Relaxed structures from a DFT study of Zr(CH2)(CH3)Cp2 adsorbed on Si-terminated ZrSi2(021) (axes c < a < b)

They can include metastable forms and reference structures, such as a clean host or a free molecule. Learned potentials proposed many of the starting structures, and made any amorphous part.

A slab (C12H15Si60Zr31), relaxed in rev-vdW-DF2 with the first 50 atoms held:
118
Lattice="12.395 0 0 -1.3933 12.3164 0 0 0 27.5" pbc="T T F"
Si 7.082 2.377 6
Si 4.324 4.841 6
Si 1.566 7.304 6
Si 11.204 9.767 6
Si 8.446 12.23 6
Si 2.045 2.289 6.352
Si 11.682 4.753 6.352
Si 8.925 7.216 6.352
Si 6.167 9.679 6.352
Si 3.409 12.143 6.352
Zr 0.223 0.25 7.045
Zr 9.861 2.713 7.045
Zr 7.103 5.177 7.045
Zr 4.345 7.64 7.045
Zr 1.588 10.103 7.045
Zr 7.454 0.019 7.301
Zr 4.696 2.482 7.301
Zr 1.939 4.946 7.301
Zr -0.819 7.409 7.301
Zr 8.818 9.872 7.301
Si 2.875 0.443 7.993
Si 0.117 2.906 7.993
Si 9.754 5.369 7.993
Si 6.997 7.833 7.993
Si 4.239 10.296 7.993
Si 10.233 0.355 8.345
Si 7.476 2.818 8.345
Si 4.718 5.282 8.345
Si 1.96 7.745 8.345
Si -0.797 10.208 8.345
Si 5.992 1.158 9.291
Si 3.235 3.621 9.291
Si 0.477 6.085 9.291
Si 10.114 8.548 9.291
Si 7.357 11.011 9.291
Si 0.956 1.07 9.642
Si 10.593 3.533 9.642
Si 7.835 5.997 9.642
Si 5.078 8.46 9.642
Si 2.32 10.923 9.642
Zr 8.771 1.494 10.335
Zr 6.014 3.957 10.335
Zr 3.256 6.421 10.335
Zr 0.499 8.884 10.335
Zr 10.136 11.347 10.335
Zr 3.607 1.263 10.591
Zr 0.849 3.726 10.591
Zr 10.487 6.189 10.591
Zr 7.729 8.653 10.591
Zr 4.971 11.116 10.591
Si 11.433 1.693 11.268
Si 8.689 4.162 11.264
Si 5.933 6.632 11.265
Si 3.151 9.095 11.261
Si 0.397 11.547 11.275
Si 6.398 1.607 11.647
Si 3.621 4.058 11.639
Si 7.763 11.465 11.648
Si 0.875 6.539 11.658
Si 10.515 8.993 11.671
Si 2.172 2.431 12.601
Si 11.799 4.895 12.6
Si 9.024 7.335 12.6
Si 6.292 9.809 12.573
Si 3.536 12.284 12.59
Si 9.501 2.268 13.007
Si 6.746 4.756 12.979
Si 3.949 7.233 13.02
Si 1.199 9.658 13.023
Si 10.833 12.131 13.017
Zr 7.63 0.211 13.617
Zr 4.875 2.664 13.623
Zr 2.106 5.15 13.643
Zr -0.643 7.603 13.641
Zr 8.985 10.079 13.618
Zr 3.887 9.908 13.847
Zr 2.517 0.044 13.866
Zr -0.233 2.513 13.864
Zr 9.399 4.987 13.877
Zr 6.68 7.424 13.979
Si 7.587 2.923 14.396
Si 4.847 5.393 14.406
Si 10.38 0.516 14.541
Si -0.663 10.363 14.523
Si 2.11 7.913 14.554
Si 5.099 0.16 14.926
Si 2.347 2.621 14.941
Si -0.392 5.097 14.934
Si 6.459 10.05 14.88
Si 9.234 7.592 15.098
C 5.663 6.281 15.921
H 9.399 4.13 16.208
H 4.832 6.881 16.324
H 5.764 5.387 16.573
H 10.956 7.819 16.861
C 9.911 8.162 16.904
H 9.891 9.261 16.89
H 6.904 3.643 17.047
H 5.173 8.942 17.022
C 8.926 4.574 17.087
Zr 7.605 6.832 17.341
H 7.575 10.04 17.494
C 7.635 4.257 17.571
C 5.853 8.66 17.82
H 9.579 7.858 17.921
H 10.624 5.687 18.005
C 9.601 5.325 18.081
C 7.116 9.235 18.066
C 5.634 7.637 18.783
C 7.5 4.83 18.859
H 4.751 7.005 18.85
C 8.73 5.479 19.18
C 7.68 8.579 19.201
H 6.631 4.738 19.506
C 6.743 7.623 19.66
H 8.631 8.818 19.67
H 8.968 5.988 20.11
H 6.864 6.975 20.523

A slab (C12H15Si60Zr31), relaxed in rev-vdW-DF2 with the first 50 atoms held:
118
Lattice="12.395 0 0 -1.3933 12.3164 0 0 0 27.5" pbc="T T F"
Si 7.082 2.377 6
Si 4.324 4.841 6
Si 1.566 7.304 6
Si 11.204 9.767 6
Si 8.446 12.23 6
Si 2.045 2.289 6.352
Si 11.682 4.753 6.352
Si 8.925 7.216 6.352
Si 6.167 9.679 6.352
Si 3.409 12.143 6.352
Zr 0.223 0.25 7.045
Zr 9.861 2.713 7.045
Zr 7.103 5.177 7.045
Zr 4.345 7.64 7.045
Zr 1.588 10.103 7.045
Zr 7.454 0.019 7.301
Zr 4.696 2.482 7.301
Zr 1.939 4.946 7.301
Zr -0.819 7.409 7.301
Zr 8.818 9.872 7.301
Si 2.875 0.443 7.993
Si 0.117 2.906 7.993
Si 9.754 5.369 7.993
Si 6.997 7.833 7.993
Si 4.239 10.296 7.993
Si 10.233 0.355 8.345
Si 7.476 2.818 8.345
Si 4.718 5.282 8.345
Si 1.96 7.745 8.345
Si -0.797 10.208 8.345
Si 5.992 1.158 9.291
Si 3.235 3.621 9.291
Si 0.477 6.085 9.291
Si 10.114 8.548 9.291
Si 7.357 11.011 9.291
Si 0.956 1.07 9.642
Si 10.593 3.533 9.642
Si 7.835 5.997 9.642
Si 5.078 8.46 9.642
Si 2.32 10.923 9.642
Zr 8.771 1.494 10.335
Zr 6.014 3.957 10.335
Zr 3.256 6.421 10.335
Zr 0.499 8.884 10.335
Zr 10.136 11.347 10.335
Zr 3.607 1.263 10.591
Zr 0.849 3.726 10.591
Zr 10.487 6.189 10.591
Zr 7.729 8.653 10.591
Zr 4.971 11.116 10.591
Si 11.435 1.703 11.259
Si 8.669 4.166 11.26
Si 5.913 6.623 11.27
Si 3.16 9.084 11.269
Si 0.409 11.546 11.261
Si 7.746 11.451 11.645
Si 6.399 1.619 11.659
Si 3.649 4.086 11.662
Si 0.893 6.546 11.661
Si 10.526 9.002 11.655
Si 2.187 2.447 12.602
Si 11.822 4.908 12.596
Si 9.061 7.364 12.594
Si 6.296 9.822 12.595
Si 3.539 12.294 12.592
Si 9.463 2.294 13.009
Si 6.712 4.746 13.008
Si 3.957 7.204 13.016
Si 1.207 9.664 13.01
Si 10.859 12.131 12.995
Zr 4.875 2.679 13.648
Zr -0.642 7.608 13.641
Zr 9.001 10.056 13.643
Zr 7.611 0.218 13.65
Zr 2.112 5.139 13.656
Zr 9.4 4.981 13.844
Zr 2.526 0.047 13.852
Zr -0.236 2.511 13.884
Zr 6.648 7.435 13.865
Zr 3.887 9.903 13.868
Si 10.334 0.453 14.476
Si 7.614 3.01 14.536
Si 4.871 5.451 14.538
Si 2.114 7.914 14.54
Si -0.637 10.368 14.515
Si 5.098 0.161 14.93
Si 2.366 2.618 14.939
Si -0.419 5.116 14.93
Si 9.229 7.549 14.931
Si 6.461 10.002 14.929
C 11.117 1.419 15.911
H 10.89 2.507 15.924
H 12.19 1.215 16.113
H 8.975 10.294 16.932
H 7.675 1.284 17.075
H 9.349 3.92 17.135
H -1.009 11.468 17.14
H 6.703 11.859 17.06
C 8.121 0.465 17.669
C 9.36 10.813 17.81
H 11.95 3.729 17.852
C 10.625 11.439 17.919
Zr 10.29 0.995 18.081
C 9.732 3.487 18.059
C 11.098 3.381 18.435
H 7.466 0.298 18.541
C 8.674 10.978 19.041
H 7.862 2.839 19.091
C 8.946 2.908 19.083
C 10.72 12.015 19.209
H 7.681 10.605 19.272
H 0.576 0.237 19.604
C 11.156 2.728 19.689
C 9.513 11.721 19.908
C 9.823 2.426 20.088
H 12.059 2.507 20.253
H 9.286 12.001 20.934
H 9.524 1.938 21.013

A slab (C12H15Si60Zr31), relaxed in rev-vdW-DF2 with the first 50 atoms held:
118
Lattice="12.395 0 0 -1.3933 12.3164 0 0 0 27.5" pbc="T T F"
Si 7.082 2.377 6
Si 4.324 4.841 6
Si 1.566 7.304 6
Si 11.204 9.767 6
Si 8.446 12.23 6
Si 2.045 2.289 6.352
Si 11.682 4.753 6.352
Si 8.925 7.216 6.352
Si 6.167 9.679 6.352
Si 3.409 12.143 6.352
Zr 0.223 0.25 7.045
Zr 9.861 2.713 7.045
Zr 7.103 5.177 7.045
Zr 4.345 7.64 7.045
Zr 1.588 10.103 7.045
Zr 7.454 0.019 7.301
Zr 4.696 2.482 7.301
Zr 1.939 4.946 7.301
Zr -0.819 7.409 7.301
Zr 8.818 9.872 7.301
Si 2.875 0.443 7.993
Si 0.117 2.906 7.993
Si 9.754 5.369 7.993
Si 6.997 7.833 7.993
Si 4.239 10.296 7.993
Si 10.233 0.355 8.345
Si 7.476 2.818 8.345
Si 4.718 5.282 8.345
Si 1.96 7.745 8.345
Si -0.797 10.208 8.345
Si 5.992 1.158 9.291
Si 3.235 3.621 9.291
Si 0.477 6.085 9.291
Si 10.114 8.548 9.291
Si 7.357 11.011 9.291
Si 0.956 1.07 9.642
Si 10.593 3.533 9.642
Si 7.835 5.997 9.642
Si 5.078 8.46 9.642
Si 2.32 10.923 9.642
Zr 8.771 1.494 10.335
Zr 6.014 3.957 10.335
Zr 3.256 6.421 10.335
Zr 0.499 8.884 10.335
Zr 10.136 11.347 10.335
Zr 3.607 1.263 10.591
Zr 0.849 3.726 10.591
Zr 10.487 6.189 10.591
Zr 7.729 8.653 10.591
Zr 4.971 11.116 10.591
Si 11.427 1.704 11.261
Si 8.671 4.16 11.269
Si 5.917 6.619 11.269
Si 3.166 9.083 11.259
Si 0.407 11.554 11.259
Si 10.507 8.983 11.645
Si 6.404 1.623 11.661
Si 3.649 4.085 11.662
Si 0.889 6.54 11.659
Si 7.762 11.471 11.655
Si 2.185 2.447 12.602
Si 11.818 4.897 12.592
Si 9.051 7.359 12.594
Si 6.298 9.831 12.593
Si 3.547 12.298 12.597
Si 9.468 2.283 13.012
Si 6.713 4.741 13.016
Si 3.962 7.202 13.007
Si 1.216 9.66 13.008
Si 10.832 12.154 12.996
Zr 7.632 0.217 13.642
Zr 2.114 5.144 13.648
Zr 8.98 10.073 13.642
Zr 4.868 2.676 13.656
Zr -0.64 7.586 13.651
Zr 3.893 9.9 13.844
Zr 2.521 0.046 13.885
Zr -0.237 2.515 13.853
Zr 9.404 4.974 13.867
Zr 6.64 7.441 13.864
Si 10.376 0.533 14.522
Si 7.627 2.989 14.539
Si 4.869 5.452 14.538
Si 2.136 7.902 14.533
Si -0.712 10.318 14.472
Si 5.13 0.158 14.93
Si 2.336 2.644 14.94
Si -0.414 5.082 14.93
Si 9.209 7.543 14.927
Si 6.463 10.018 14.931
H 1.263 11.099 15.928
C 0.156 11.196 15.914
H -0.175 12.235 16.126
H 9.238 10.133 16.833
H 0.461 7.757 17.043
H 11.078 7.974 16.969
H 11.533 0.318 17.24
H 2.829 9.627 17.163
C -0.426 8.089 17.614
C 9.692 10.507 17.75
H 2.386 12.214 17.813
C 10.173 11.822 17.965
C 2.358 9.99 18.076
Zr -0.176 10.298 18.073
C 2.118 11.347 18.416
H -0.549 7.398 18.464
C 9.897 9.758 18.936
H 9.625 8.717 19.087
C 1.851 9.177 19.12
H 1.889 8.093 19.157
C 10.698 11.886 19.28
C 1.451 11.375 19.664
H 0.123 0.451 19.753
C 10.521 10.607 19.884
C 1.28 10.029 20.099
H 1.142 12.267 20.203
H 10.793 10.337 20.901
H 0.821 9.712 21.032

A slab (C12H15Si60Zr31), relaxed in rev-vdW-DF2 with the first 50 atoms held:
118
Lattice="12.395 0 0 -1.3933 12.3164 0 0 0 27.5" pbc="T T F"
Si 7.082 2.377 6
Si 4.324 4.841 6
Si 1.566 7.304 6
Si 11.204 9.767 6
Si 8.446 12.23 6
Si 2.045 2.289 6.352
Si 11.682 4.753 6.352
Si 8.925 7.216 6.352
Si 6.167 9.679 6.352
Si 3.409 12.143 6.352
Zr 0.223 0.25 7.045
Zr 9.861 2.713 7.045
Zr 7.103 5.177 7.045
Zr 4.345 7.64 7.045
Zr 1.588 10.103 7.045
Zr 7.454 0.019 7.301
Zr 4.696 2.482 7.301
Zr 1.939 4.946 7.301
Zr -0.819 7.409 7.301
Zr 8.818 9.872 7.301
Si 2.875 0.443 7.993
Si 0.117 2.906 7.993
Si 9.754 5.369 7.993
Si 6.997 7.833 7.993
Si 4.239 10.296 7.993
Si 10.233 0.355 8.345
Si 7.476 2.818 8.345
Si 4.718 5.282 8.345
Si 1.96 7.745 8.345
Si -0.797 10.208 8.345
Si 5.992 1.158 9.291
Si 3.235 3.621 9.291
Si 0.477 6.085 9.291
Si 10.114 8.548 9.291
Si 7.357 11.011 9.291
Si 0.956 1.07 9.642
Si 10.593 3.533 9.642
Si 7.835 5.997 9.642
Si 5.078 8.46 9.642
Si 2.32 10.923 9.642
Zr 8.771 1.494 10.335
Zr 6.014 3.957 10.335
Zr 3.256 6.421 10.335
Zr 0.499 8.884 10.335
Zr 10.136 11.347 10.335
Zr 3.607 1.263 10.591
Zr 0.849 3.726 10.591
Zr 10.487 6.189 10.591
Zr 7.729 8.653 10.591
Zr 4.971 11.116 10.591
Si 11.438 1.693 11.259
Si 8.68 4.164 11.259
Si 5.911 6.63 11.261
Si 3.156 9.087 11.269
Si 0.402 11.546 11.269
Si 6.385 1.593 11.645
Si 3.64 4.082 11.655
Si 0.889 6.55 11.661
Si 10.529 9.011 11.662
Si 7.768 11.467 11.659
Si 2.176 2.441 12.593
Si 11.82 4.909 12.597
Si 9.065 7.373 12.602
Si 6.303 9.824 12.591
Si 3.535 12.285 12.594
Si 9.489 2.27 13.009
Si 6.71 4.764 12.996
Si 3.952 7.21 13.011
Si 1.198 9.667 13.016
Si 10.841 12.129 13.007
Zr 4.858 2.683 13.643
Zr 2.116 5.143 13.642
Zr 8.993 10.071 13.648
Zr 7.633 0.196 13.651
Zr -0.647 7.603 13.656
Zr -0.229 2.51 13.844
Zr 2.518 0.051 13.864
Zr 9.4 4.973 13.886
Zr 6.642 7.441 13.853
Zr 3.888 9.901 13.867
Si 10.41 0.512 14.534
Si 7.561 2.928 14.474
Si 4.859 5.459 14.519
Si 2.111 7.916 14.539
Si -0.646 10.379 14.538
Si 5.088 0.152 14.926
Si 2.341 2.628 14.931
Si -0.386 5.084 14.931
Si 9.215 7.571 14.94
Si 6.466 10.008 14.93
H 9.534 3.723 15.931
C 8.426 3.811 15.915
H 8.087 4.846 16.129
H 5.1 2.607 16.897
H 8.733 0.361 17.019
H 6.952 0.555 16.991
H 11.129 2.372 17.126
H 5.953 5.144 17.167
C 7.857 0.684 17.612
C 5.562 3.035 17.787
C 6.019 4.368 17.929
H 10.592 4.904 17.91
C 10.643 2.669 18.055
Zr 8.1 2.895 18.068
C 10.356 3.998 18.467
H 6.373 12.311 18.468
H 10.242 0.702 19.03
C 5.808 2.348 19.003
C 10.167 1.785 19.052
H 5.564 1.309 19.209
C 6.571 4.506 19.226
H 6.991 5.417 19.645
C 9.694 3.935 19.716
C 6.432 3.255 19.896
C 9.568 2.562 20.076
H 9.353 4.784 20.302
H 6.734 3.042 20.918
H 9.117 2.178 20.988
